Relaxed structures from a DFT study of a free-standing (110) film of 3 cation layers cut from cubic (Fm-3m) HfO2; bare

They can include metastable forms, forms that only their symmetry keeps from distorting, and reference structures, such as a clean host or a free molecule. Many lattices were held, and may come from another functional. Learned potentials proposed many of the starting structures, and made any amorphous part.

A film (6 Hf and 12 O atoms), relaxed in r2SCAN+rVV10:
18
Lattice="5.0398 0 0 0 7.1274 0 0 0 19.3" pbc="T T F"
O 4.353 5.262 7.012
O 1.706 2.459 7.447
O 4.284 1.615 7.876
Hf 0.227 3.674 7.937
Hf 5 6.798 8.029
O 1.396 5.376 8.352
Hf 2.678 1.913 9.106
O 3.782 3.77 9.413
O 3.792 6.637 9.606
O 1.243 0.473 9.694
O 1.253 3.34 9.887
Hf 2.357 5.197 10.194
O 3.64 1.734 10.948
Hf 0.036 0.312 11.272
Hf 4.809 3.435 11.364
O 0.752 5.495 11.424
O 3.33 4.651 11.853
O 0.682 1.848 12.288

A film (6 Hf and 12 O atoms), relaxed in r2SCAN+rVV10 with its symmetry held:
18
Lattice="5.0398 0 0 0 7.1274 0 0 0 17.6" pbc="T T F"
O 1.215 1.782 7.018
O 3.825 1.782 7.018
O 1.215 5.346 7.018
O 3.825 5.346 7.018
Hf 0 0 7.182
Hf 0 3.564 7.182
O 1.266 0 8.8
O 3.774 0 8.8
Hf 2.52 1.782 8.8
O 1.266 3.564 8.8
O 3.774 3.564 8.8
Hf 2.52 5.346 8.8
Hf 0 0 10.418
Hf 0 3.564 10.418
O 1.215 1.782 10.582
O 3.825 1.782 10.582
O 1.215 5.346 10.582
O 3.825 5.346 10.582
